Relaxed structures from a DFT study of CH3N(CH3)CH2CH(CH2)O adsorbed on Al-terminated θ-CuAl2(001)

They can include metastable forms and reference structures, such as a clean host or a free molecule. Learned potentials proposed many of the starting structures, and made any amorphous part.

A slab (Al64C5Cu24H11NO), relaxed in rev-vdW-DF2 with the first 48 atoms held:
106
Lattice="12.0884 0 0 0 12.0884 0 0 0 25" pbc="T T F"
Al 3.979 0.957 6
Al 10.023 0.957 6
Al 0.957 2.065 6
Al 7.001 2.065 6
Al 5.088 3.979 6
Al 11.132 3.979 6
Al 2.065 5.088 6
Al 8.11 5.088 6
Al 3.979 7.001 6
Al 10.023 7.001 6
Al 0.957 8.11 6
Al 7.001 8.11 6
Al 5.088 10.023 6
Al 11.132 10.023 6
Al 2.065 11.132 6
Al 8.11 11.132 6
Cu 0 0 7.218
Cu 6.044 0 7.218
Cu 3.022 3.022 7.218
Cu 9.066 3.022 7.218
Cu 0 6.044 7.218
Cu 6.044 6.044 7.218
Cu 3.022 9.066 7.218
Cu 9.066 9.066 7.218
Al 2.065 0.957 8.435
Al 8.11 0.957 8.435
Al 5.088 2.065 8.435
Al 11.132 2.065 8.435
Al 0.957 3.979 8.435
Al 7.001 3.979 8.435
Al 3.979 5.088 8.435
Al 10.023 5.088 8.435
Al 2.065 7.001 8.435
Al 8.11 7.001 8.435
Al 5.088 8.11 8.435
Al 11.132 8.11 8.435
Al 0.957 10.023 8.435
Al 7.001 10.023 8.435
Al 3.979 11.132 8.435
Al 10.023 11.132 8.435
Cu 0 0 9.653
Cu 6.044 0 9.653
Cu 3.022 3.022 9.653
Cu 9.066 3.022 9.653
Cu 0 6.044 9.653
Cu 6.044 6.044 9.653
Cu 3.022 9.066 9.653
Cu 9.066 9.066 9.653
Al 3.928 6.953 10.745
Al 9.99 0.936 10.78
Al 3.978 0.96 10.823
Al 0.937 2.088 10.804
Al 6.974 2.09 10.798
Al 5.102 3.987 10.823
Al 11.128 3.989 10.844
Al 2.047 5.08 10.829
Al 8.123 5.126 10.801
Al 10.007 7.012 10.812
Al 0.937 8.115 10.815
Al 5.133 10.004 10.801
Al 11.129 9.988 10.813
Al 8.066 11.092 10.846
Al 2.075 11.15 10.814
Al 7.048 8.096 10.891
Cu 3.032 3.047 12.12
Cu 9.084 3.067 12.104
Cu 12.084 6.032 12.125
Cu 6.072 6.079 12.129
Cu 3.01 9.092 12.116
Cu 0.015 12.084 12.102
Cu 9.009 9.087 12.202
Cu 6.054 12.059 12.175
Al 5.111 8.187 12.89
Al 8.169 1.003 13.02
Al 3.871 11.249 13.043
Al 10.017 11.223 13.012
Al 2.035 1.01 13.136
Al 5.132 2.131 13.091
Al 11.149 2.071 13.092
Al 0.918 3.926 13.108
Al 7.003 3.983 13.103
Al 3.965 5.149 13.104
Al 9.891 5.244 13.054
Al 2.092 6.986 13.103
Al 11.104 8.076 13.14
Al 0.871 9.954 13.082
Al 8.047 7.086 13.461
Al 7.29 10.382 13.566
O 6.006 9.12 14.205
C 7.421 7.429 15.374
C 6.328 8.483 15.502
H 7.038 6.453 15.717
N 7.552 10.649 15.747
H 6.204 0.203 15.813
H 7.934 0.645 15.774
H 5.384 8.022 15.841
H 9.286 9.406 15.794
H 9.603 11.156 15.777
H 8.291 7.652 16.01
C 8.946 10.373 16.18
C 7.202 12.024 16.186
C 6.592 9.693 16.388
H 5.642 10.232 16.513
H 9.008 10.381 17.282
H 7.219 12.087 17.289
H 6.961 9.396 17.384

A slab (Al64C5Cu24H11NO), relaxed in rev-vdW-DF2 with the first 48 atoms held:
106
Lattice="12.0884 0 0 0 12.0884 0 0 0 25" pbc="T T F"
Al 3.979 0.957 6
Al 10.023 0.957 6
Al 0.957 2.065 6
Al 7.001 2.065 6
Al 5.088 3.979 6
Al 11.132 3.979 6
Al 2.065 5.088 6
Al 8.11 5.088 6
Al 3.979 7.001 6
Al 10.023 7.001 6
Al 0.957 8.11 6
Al 7.001 8.11 6
Al 5.088 10.023 6
Al 11.132 10.023 6
Al 2.065 11.132 6
Al 8.11 11.132 6
Cu 0 0 7.218
Cu 6.044 0 7.218
Cu 3.022 3.022 7.218
Cu 9.066 3.022 7.218
Cu 0 6.044 7.218
Cu 6.044 6.044 7.218
Cu 3.022 9.066 7.218
Cu 9.066 9.066 7.218
Al 2.065 0.957 8.435
Al 8.11 0.957 8.435
Al 5.088 2.065 8.435
Al 11.132 2.065 8.435
Al 0.957 3.979 8.435
Al 7.001 3.979 8.435
Al 3.979 5.088 8.435
Al 10.023 5.088 8.435
Al 2.065 7.001 8.435
Al 8.11 7.001 8.435
Al 5.088 8.11 8.435
Al 11.132 8.11 8.435
Al 0.957 10.023 8.435
Al 7.001 10.023 8.435
Al 3.979 11.132 8.435
Al 10.023 11.132 8.435
Cu 0 0 9.653
Cu 6.044 0 9.653
Cu 3.022 3.022 9.653
Cu 9.066 3.022 9.653
Cu 0 6.044 9.653
Cu 6.044 6.044 9.653
Cu 3.022 9.066 9.653
Cu 9.066 9.066 9.653
Al 9.984 0.924 10.772
Al 3.965 0.971 10.818
Al 6.984 2.075 10.816
Al 5.076 3.946 10.828
Al 11.186 3.952 10.799
Al 8.111 5.097 10.816
Al 3.937 6.968 10.782
Al 10.008 7.004 10.816
Al 0.922 8.146 10.781
Al 6.981 8.127 10.806
Al 5.092 10.031 10.832
Al 11.136 10.037 10.819
Al 8.097 11.132 10.825
Al 2.081 11.177 10.802
Al 1.009 2.043 10.894
Al 2.013 5.038 10.853
Cu 0.006 0.032 12.117
Cu 9.083 3.037 12.135
Cu 6.043 6.029 12.111
Cu 3.048 9.111 12.088
Cu 9.066 9.089 12.117
Cu 6.041 12.085 12.12
Cu 2.952 3.03 12.226
Cu 12.077 6.042 12.152
Al 11.221 2.182 12.938
Al 3.946 5.174 13.035
Al 9.902 5.215 13.023
Al 2.103 7.087 13.013
Al 8.128 0.943 13.112
Al 6.921 3.898 13.085
Al 8.063 7.055 13.143
Al 5.112 8.124 13.081
Al 11.171 8.196 13.081
Al 0.969 10.029 13.093
Al 6.964 9.983 13.108
Al 9.996 11.189 13.107
Al 3.879 11.257 13.053
Al 5.051 2.029 13.155
Al 1.999 0.959 13.45
Al 1.238 4.454 13.57
O 0.096 3.083 14.258
C 1.205 1.134 15.33
H 0.492 0.3 15.428
C 0.531 2.472 15.54
N 1.307 4.842 15.711
H 11.268 4.768 15.793
H 11.974 6.405 15.802
H 2.545 3.177 15.888
H 3.361 5.326 15.926
H 2.259 6.725 15.892
H 1.991 0.98 16.09
H 11.694 2.409 16.14
C 1.518 3.452 16.181
C 0.004 5.379 16.178
C 2.382 5.696 16.259
H 1.444 3.397 17.283
H 12.062 5.386 17.282
H 2.337 5.691 17.363

A slab (Al64C5Cu24H11NO), relaxed in rev-vdW-DF2 with the first 48 atoms held:
106
Lattice="12.0884 0 0 0 12.0884 0 0 0 25" pbc="T T F"
Al 3.979 0.957 6
Al 10.023 0.957 6
Al 0.957 2.065 6
Al 7.001 2.065 6
Al 5.088 3.979 6
Al 11.132 3.979 6
Al 2.065 5.088 6
Al 8.11 5.088 6
Al 3.979 7.001 6
Al 10.023 7.001 6
Al 0.957 8.11 6
Al 7.001 8.11 6
Al 5.088 10.023 6
Al 11.132 10.023 6
Al 2.065 11.132 6
Al 8.11 11.132 6
Cu 0 0 7.218
Cu 6.044 0 7.218
Cu 3.022 3.022 7.218
Cu 9.066 3.022 7.218
Cu 0 6.044 7.218
Cu 6.044 6.044 7.218
Cu 3.022 9.066 7.218
Cu 9.066 9.066 7.218
Al 2.065 0.957 8.435
Al 8.11 0.957 8.435
Al 5.088 2.065 8.435
Al 11.132 2.065 8.435
Al 0.957 3.979 8.435
Al 7.001 3.979 8.435
Al 3.979 5.088 8.435
Al 10.023 5.088 8.435
Al 2.065 7.001 8.435
Al 8.11 7.001 8.435
Al 5.088 8.11 8.435
Al 11.132 8.11 8.435
Al 0.957 10.023 8.435
Al 7.001 10.023 8.435
Al 3.979 11.132 8.435
Al 10.023 11.132 8.435
Cu 0 0 9.653
Cu 6.044 0 9.653
Cu 3.022 3.022 9.653
Cu 9.066 3.022 9.653
Cu 0 6.044 9.653
Cu 6.044 6.044 9.653
Cu 3.022 9.066 9.653
Cu 9.066 9.066 9.653
Al 5.135 3.932 10.725
Al 3.951 0.936 10.802
Al 9.999 0.937 10.805
Al 0.93 2.072 10.806
Al 7.006 2.051 10.831
Al 11.126 3.976 10.814
Al 2.094 5.125 10.827
Al 8.117 5.103 10.818
Al 10.022 6.982 10.799
Al 6.97 8.127 10.797
Al 5.077 10.004 10.806
Al 11.177 9.967 10.791
Al 2.074 11.116 10.82
Al 8.105 11.135 10.836
Al 3.985 7.017 10.88
Al 1.022 8.049 10.903
Cu 6.04 0.009 12.124
Cu 2.981 3.011 12.108
Cu 9.041 3.027 12.122
Cu 6.038 6.088 12.147
Cu 9.038 9.081 12.103
Cu 12.076 12.086 12.099
Cu 0.03 6.054 12.151
Cu 3.021 9.012 12.207
Al 0.827 3.875 13.034
Al 4.042 4.992 12.977
Al 6.856 9.913 13.022
Al 2.064 0.914 13.102
Al 8.155 0.911 13.104
Al 11.08 2.028 13.132
Al 5.082 2.1 13.089
Al 6.945 3.957 13.091
Al 10.013 5.094 13.118
Al 8.181 6.968 13.052
Al 11.085 8.155 13.085
Al 0.882 10.032 13.091
Al 10.006 11.145 13.09
Al 3.943 11.175 13.068
Al 5.031 8.049 13.381
Al 1.713 7.3 13.586
O 3.079 5.992 14.133
C 2.888 6.193 15.571
C 1.676 7.118 15.622
N 4.886 7.841 15.604
H 3.247 9.204 15.624
H 6.808 6.945 15.77
H 6.803 8.732 15.772
H 4.857 9.943 15.799
H 0.773 6.561 15.914
H 2.674 5.2 16.012
H 4.935 5.793 15.992
C 6.277 7.837 16.131
C 4.232 9.086 16.087
C 4.226 6.62 16.161
H 1.767 7.983 16.286
H 6.263 7.835 17.236
H 4.133 9.062 17.187
H 4.114 6.746 17.255

A slab (Al64C5Cu24H11NO), relaxed in rev-vdW-DF2 with the first 48 atoms held:
106
Lattice="12.0884 0 0 0 12.0884 0 0 0 25" pbc="T T F"
Al 3.979 0.957 6
Al 10.023 0.957 6
Al 0.957 2.065 6
Al 7.001 2.065 6
Al 5.088 3.979 6
Al 11.132 3.979 6
Al 2.065 5.088 6
Al 8.11 5.088 6
Al 3.979 7.001 6
Al 10.023 7.001 6
Al 0.957 8.11 6
Al 7.001 8.11 6
Al 5.088 10.023 6
Al 11.132 10.023 6
Al 2.065 11.132 6
Al 8.11 11.132 6
Cu 0 0 7.218
Cu 6.044 0 7.218
Cu 3.022 3.022 7.218
Cu 9.066 3.022 7.218
Cu 0 6.044 7.218
Cu 6.044 6.044 7.218
Cu 3.022 9.066 7.218
Cu 9.066 9.066 7.218
Al 2.065 0.957 8.435
Al 8.11 0.957 8.435
Al 5.088 2.065 8.435
Al 11.132 2.065 8.435
Al 0.957 3.979 8.435
Al 7.001 3.979 8.435
Al 3.979 5.088 8.435
Al 10.023 5.088 8.435
Al 2.065 7.001 8.435
Al 8.11 7.001 8.435
Al 5.088 8.11 8.435
Al 11.132 8.11 8.435
Al 0.957 10.023 8.435
Al 7.001 10.023 8.435
Al 3.979 11.132 8.435
Al 10.023 11.132 8.435
Cu 0 0 9.653
Cu 6.044 0 9.653
Cu 3.022 3.022 9.653
Cu 9.066 3.022 9.653
Cu 0 6.044 9.653
Cu 6.044 6.044 9.653
Cu 3.022 9.066 9.653
Cu 9.066 9.066 9.653
Al 3.971 0.938 10.82
Al 10.016 0.953 10.803
Al 0.965 2.042 10.82
Al 6.973 2.055 10.799
Al 5.072 3.941 10.803
Al 11.138 3.957 10.801
Al 2.086 5.099 10.791
Al 3.959 6.992 10.799
Al 10 6.981 10.81
Al 0.964 8.143 10.827
Al 6.988 8.121 10.796
Al 5.057 10.044 10.829
Al 11.147 10.031 10.831
Al 2.09 11.168 10.841
Al 8.137 11.151 10.785
Al 8.104 5.083 10.864
Cu 2.979 2.972 12.13
Cu 8.995 3.045 12.135
Cu 6.05 5.956 12.137
Cu 12.082 6.074 12.095
Cu 9.089 9.059 12.102
Cu 6.064 12.036 12.079
Cu 0.024 0.029 12.159
Cu 3.069 9.175 12.221
Al 5.207 8.078 13.001
Al 8.103 0.949 13.122
Al 11.047 2.15 13.086
Al 6.726 3.699 13.08
Al 0.882 4.045 13.056
Al 3.941 5.074 13.111
Al 10 5.131 13.109
Al 2.11 6.97 13.072
Al 8.135 6.976 13.107
Al 11.141 8.118 13.121
Al 0.881 9.975 13.084
Al 7.065 9.974 13.073
Al 9.974 11.168 13.105
Al 4.857 1.78 13.271
Al 1.557 1.435 13.517
Al 4.457 10.775 13.615
O 4.09 0.406 14.365
C 2.058 1.278 15.472
C 3.371 0.532 15.639
H 3.026 8.614 15.552
H 2.245 10.781 15.634
N 4.28 10.309 15.73
H 2.135 2.312 15.841
H 4.762 8.251 15.774
H 1.247 0.789 16.037
C 3.941 8.915 16.081
C 3.15 11.191 16.118
H 5.835 11.706 16.139
H 6.321 9.991 16.157
H 4.061 1.062 16.32
C 5.526 10.696 16.436
H 3.79 8.822 17.171
H 2.996 11.168 17.213
H 5.37 10.662 17.529

A slab (Al64C5Cu24H11NO), relaxed in rev-vdW-DF2 with the first 48 atoms held:
106
Lattice="12.0884 0 0 0 12.0884 0 0 0 25" pbc="T T F"
Al 3.979 0.957 6
Al 10.023 0.957 6
Al 0.957 2.065 6
Al 7.001 2.065 6
Al 5.088 3.979 6
Al 11.132 3.979 6
Al 2.065 5.088 6
Al 8.11 5.088 6
Al 3.979 7.001 6
Al 10.023 7.001 6
Al 0.957 8.11 6
Al 7.001 8.11 6
Al 5.088 10.023 6
Al 11.132 10.023 6
Al 2.065 11.132 6
Al 8.11 11.132 6
Cu 0 0 7.218
Cu 6.044 0 7.218
Cu 3.022 3.022 7.218
Cu 9.066 3.022 7.218
Cu 0 6.044 7.218
Cu 6.044 6.044 7.218
Cu 3.022 9.066 7.218
Cu 9.066 9.066 7.218
Al 2.065 0.957 8.435
Al 8.11 0.957 8.435
Al 5.088 2.065 8.435
Al 11.132 2.065 8.435
Al 0.957 3.979 8.435
Al 7.001 3.979 8.435
Al 3.979 5.088 8.435
Al 10.023 5.088 8.435
Al 2.065 7.001 8.435
Al 8.11 7.001 8.435
Al 5.088 8.11 8.435
Al 11.132 8.11 8.435
Al 0.957 10.023 8.435
Al 7.001 10.023 8.435
Al 3.979 11.132 8.435
Al 10.023 11.132 8.435
Cu 0 0 9.653
Cu 6.044 0 9.653
Cu 3.022 3.022 9.653
Cu 9.066 3.022 9.653
Cu 0 6.044 9.653
Cu 6.044 6.044 9.653
Cu 3.022 9.066 9.653
Cu 9.066 9.066 9.653
Al 3.931 6.954 10.725
Al 3.99 0.938 10.807
Al 9.979 0.901 10.79
Al 6.992 2.049 10.82
Al 0.962 2.068 10.837
Al 5.115 3.958 10.802
Al 11.156 3.959 10.805
Al 2.061 5.072 10.832
Al 8.137 5.094 10.806
Al 10.029 6.998 10.814
Al 0.95 8.125 10.817
Al 6.974 8.146 10.827
Al 11.133 10.004 10.799
Al 2.097 11.148 10.797
Al 5.082 10.038 10.879
Al 8.046 11.071 10.902
Cu 0.029 0.014 12.104
Cu 3.027 3.03 12.125
Cu 9.079 3.019 12.099
Cu 0.026 6.048 12.121
Cu 6.086 6.032 12.108
Cu 3.029 9.109 12.147
Cu 9.038 9.077 12.151
Cu 6.045 12.034 12.207
Al 2.213 0.844 13.023
Al 8.24 6.898 13.033
Al 5.028 8.015 12.974
Al 0.885 9.987 13.05
Al 8.184 0.967 13.091
Al 5.123 2.107 13.07
Al 11.148 2.077 13.09
Al 0.912 3.932 13.105
Al 7.002 3.935 13.102
Al 10.075 5.05 13.132
Al 3.984 5.122 13.089
Al 2.121 6.978 13.091
Al 11.142 8.114 13.119
Al 10.07 11.179 13.085
Al 4.037 11.066 13.381
Al 7.356 10.325 13.585
O 5.995 9.012 14.13
H 5.8 0.136 15.642
C 6.188 9.212 15.569
C 7.393 10.145 15.619
N 4.176 10.843 15.604
H 4.18 0.856 15.806
H 2.266 9.921 15.755
H 2.247 11.708 15.762
H 8.3 9.597 15.916
H 6.41 8.22 16.007
H 4.145 8.794 15.991
C 4.812 0.005 16.096
C 2.782 10.819 16.122
C 4.847 9.627 16.16
H 7.294 11.012 16.28
H 2.789 10.813 17.227
H 4.903 12.067 17.197
H 4.958 9.753 17.254
